Relaxed surfaces of BeSi7B55As7 (P1)

Miller indices refer to the conventional cell with roughly a = 8.8 Å, b = 8.3 Å, c = 10.6 Å, alpha = 112.1°, beta = 92.1°, gamma = 73.2°. A slab's termination, or an adsorbate's site, needn't be the most stable one. Unless it was free, the lattice is the bulk crystal's, which may come from another functional.

A (10-1) slab (14 As, 110 B, 2 Be and 14 Si atoms), relaxed in r2SCAN+rVV10 with the first 52 atoms held:
140
Lattice="8.3115 0 0 1.4601 13.4452 0 0 0 26.0448" pbc="T T F"
B 4.069 2.535 10.89
B 1.786 5.855 10.86
B 7.356 7.019 10.893
Si 1.468 9.107 11.118
Si 2.384 1.304 11.19
B 0.791 7.253 11.239
B 6.099 9.978 11.256
B 4.463 10.603 11.317
B 4.317 0.774 11.385
B 7.987 4.1 11.481
As 7.33 2.192 11.639
B 4.735 8.872 11.782
B 1.387 4.439 11.859
B 6.949 5.509 11.892
B 5.345 2.018 12.042
B 2.56 3.168 12.117
B 9.087 12.134 12.115
As 4.987 5.303 12.348
B 4.298 3.396 12.433
Si 7.426 10.912 12.375
B 8.034 6.718 12.528
B 1.392 6.152 12.552
B 9.332 10.348 12.599
B 3.214 0.242 12.72
Si 3.968 11.829 12.808
B 8.309 5.018 12.98
B 4.926 0.582 13.065
B 2.157 1.669 13.142
B 2.04 11.606 13.27
B 7.567 12.766 13.338
B 4.236 8.267 13.356
Si 0.23 1.417 13.56
Be 2.648 7.052 13.641
B 4.87 2.286 13.712
B 9.308 13.004 13.663
B 3.225 2.902 13.758
B 4.472 6.561 13.832
B 8.22 9.857 13.938
As 7.516 7.959 14.057
B 3.516 1.175 14.21
B 1.634 10.158 14.281
B 7.159 11.257 14.352
B 5.542 7.763 14.493
B 2.799 8.863 14.513
B 7.85 4.427 14.558
As 5.187 11.038 14.727
Si 6.178 3.221 14.855
B 4.519 9.141 14.884
B 1.55 11.864 14.927
B 8.099 2.651 15.047
B 8.227 12.48 14.974
B 3.41 6.038 15.11
B 8.029 7.503 7.134
B 4.64 3.736 7.214
B 2.417 6.412 7.235
B 3.531 5.145 7.371
B 0.147 0.606 7.462
Si 6.244 7.01 7.533
B 2.28 8.016 7.459
Be 8.514 12.992 7.543
B 5.174 5.367 7.56
B 9.092 8.63 7.571
As 3.62 0.281 7.716
B 1.909 12.502 7.734
B 4.233 2.227 7.89
B 0.967 6.917 8.14
B 5.846 2.576 8.235
B 3.174 3.6 8.214
B 1.6 0.18 8.329
B 7.099 1.316 8.359
As 1.154 3.521 8.406
Si 3.554 8.916 8.64
B 5.144 10.081 8.739
B 0.584 1.61 8.774
B 5.865 4.258 8.782
B 5.59 8.384 8.916
B 9.158 11.846 8.918
B 4.229 4.867 8.971
As 8.593 9.903 9.1
B 2.619 12.138 9.307
B 8.156 13.249 9.347
B 4.506 3.149 9.371
B 6.602 9.703 9.576
B 3.78 10.85 9.65
B 8.858 6.376 9.707
As 6.21 13.037 9.795
Si 7.236 5.148 9.891
B 1.106 0.395 10.014
B 7.77 1.028 10.032
B 5.551 11.121 10.005
B 0.839 4.579 10.143
B 4.464 7.959 10.264
As 3.739 6.098 10.452
B 9.495 12.736 10.473
B 6.181 8.272 10.633
B 3.389 9.355 10.662
As 2.8 4.121 15.328
B 8.529 10.768 15.382
B 5.147 6.34 15.465
B 2.449 7.421 15.483
B 0.821 3.911 15.705
B 6.317 5.113 15.807
B 3.065 0.566 15.863
As 8.835 7.16 15.9
B 8.096 5.309 16.072
B 5.092 8.013 16.161
B 3.43 8.648 16.215
Si 2.818 12.759 16.155
B 4.751 12.209 16.328
B 6.956 2.155 16.431
As 6.332 0.197 16.634
B 3.798 6.931 16.574
B 0.381 2.502 16.753
B 5.869 3.669 16.895
B 8.046 10.148 16.866
B 4.348 0.021 17.005
B 1.512 1.22 17.1
B 8.278 8.452 17.288
Si 6.338 8.958 17.346
Si 3.893 3.433 17.382
B 8.677 4.227 17.393
B 7.05 4.958 17.443
B 3.308 1.479 17.456
B 7.345 3.268 17.647
B 3.578 11.534 17.668
B 3.582 6.048 17.941
As 2.985 9.597 17.987
B 9.256 9.619 18.04
B 5.373 11.951 18.01
B 6.6 10.705 18.127
B 2.487 13.029 18.155
B 8.236 10.845 18.501
B 3.731 0.193 18.591
B 2.231 0.73 18.595
Si 1.522 5.274 18.636
B 3.33 4.796 18.791
Si 7.887 6.876 18.809
As 8.806 12.858 18.776
B 7.812 8.936 18.936
B 4.001 12.636 18.901

A (11-1) slab (14 As, 110 B, 2 Be and 14 Si atoms), relaxed in r2SCAN+rVV10 with the first 52 atoms held:
140
Lattice="10.2268 0 0 -1.7782 10.5607 0 0 0 26.3942" pbc="T T F"
B 0.612 7.98 10.934
B 3.368 7.088 11.001
B 1.249 2.635 11.147
B -0.461 3.224 11.095
B 6.15 5.066 11.286
B 2.238 8.536 11.389
B 8.911 0.53 11.54
B -1.401 10.552 11.6
B 4.907 6.672 11.712
B 1.68 6.802 11.695
B 7.84 5.689 11.756
Si 5.625 9.834 11.849
Si 4.83 1.179 11.98
As -0.904 8.644 12.117
B 8.878 2.192 12.199
B 1.467 1.27 12.255
B 7.774 7.367 12.425
B 6.066 7.972 12.363
B 2.45 9.823 12.554
B 0.307 2.766 12.658
B 5.227 5.295 12.794
B 10.001 1.032 12.867
B 6.907 4.71 12.876
B 2.999 0.843 12.97
B 4.142 10.434 13.029
As 3.667 4.032 13.117
Be 1.111 5.937 13.278
Si 7.385 2.836 13.354
B 8.012 5.992 13.525
B 5.18 6.941 13.458
B 4.153 2.127 13.623
B 5.879 1.577 13.682
B 0.521 4.083 13.802
B 6.841 7.486 13.923
B 6.299 5.766 14.137
B 3.208 9.463 14.136
B 1.527 10.03 14.063
B -0.647 5.577 14.205
B 2.14 4.678 14.256
As 0.006 8.724 14.376
Si 9.388 0.124 14.504
B 3.26 1.116 14.724
As 3.7 7.573 14.707
B 6.071 0.194 14.791
B 0.472 6.82 14.832
B 2.135 6.304 14.885
B 7.048 8.76 15.107
B 4.924 1.671 15.181
B -0.386 4.217 15.329
B 1.283 3.666 15.38
B 2.599 10.508 15.412
B 5.827 10.325 15.526
Si 0.489 9.973 6.825
Be 5.733 3.298 7.063
B 7.268 8.998 7.263
B -1.355 9.064 7.282
B 5.232 1.698 7.61
B 2.488 3.445 7.69
B 0.906 3.143 7.83
As 4.686 6.239 7.798
B 6.74 2.122 7.94
B 4.065 3.007 7.891
B 7.965 7.097 7.87
B 6.319 7.488 7.882
B -0.169 4.297 7.974
B 1.434 4.709 7.959
Si 1.942 8.132 8.056
As 8.365 5.104 8.356
B 6.845 3.75 8.508
B 5.181 4.359 8.49
B 6.227 9.036 8.546
B -1.203 8.145 8.71
B 1.505 6.251 8.768
B 7.864 9.566 8.934
B 5.982 1.08 9.043
B 4.278 1.596 9.018
B 3.243 6.846 9.143
As 2.723 0.285 9.198
B 0.319 7.687 9.276
B 7.355 7.929 9.262
Si 0.133 2.247 9.392
B 4.303 3.294 9.642
As 4.71 9.757 9.625
B 7.103 2.35 9.67
B 3.151 8.474 9.821
B 1.462 9.009 9.852
B 9.829 0.356 9.999
B 5.937 3.832 10.071
B 5.395 2.111 10.338
B 2.312 5.854 10.321
B 0.627 6.338 10.343
B 8.607 1.918 10.444
B 1.293 0.955 10.468
Si 9.343 5.107 10.628
Si 6.675 6.961 10.748
As 2.793 3.934 10.838
As 8.286 2.95 15.567
B -1.485 9.383 15.588
Si 5.693 4.844 15.813
B -0.415 5.858 15.944
As 1.803 1.798 16.007
B 2.36 4.954 16.031
B 0.248 0.521 16.229
B 8.733 1.079 16.174
B 5.135 2.896 16.409
B 1.216 6.41 16.374
B 0.699 4.729 16.673
B 7.833 8.399 16.727
B 6.114 8.951 16.687
B 6.803 3.484 16.837
B 3.852 4.509 16.816
Si 4.564 7.689 17.023
Si 1.991 9.627 16.952
B 7.81 0.072 17.314
As 8.423 6.497 17.272
B 1.403 7.759 17.404
B -1.283 9.705 17.382
B 6.856 5.221 17.488
B 5.105 5.845 17.484
B 9.513 0.712 17.73
B 7.281 9.604 17.796
B 4.167 3.037 17.947
B 5.887 2.408 17.988
B 0.288 9.239 17.997
B 2.971 8.301 18.088
Si 2.641 1.817 18.331
Si 0.216 4.133 18.484
B 4.356 4.677 18.458
B 6.993 3.777 18.591
B 1.372 10.499 18.609
B 2.984 9.929 18.659
As 6.427 0.585 18.775
B 9.691 2.09 18.909
B 8.471 3.114 18.949
B 5.85 5.096 18.861
B 0.812 7.62 19.045
B 1.02 2.503 19.149
B 5.341 3.609 19.096
B 1.645 8.954 19.314
As -0.65 6.226 19.481
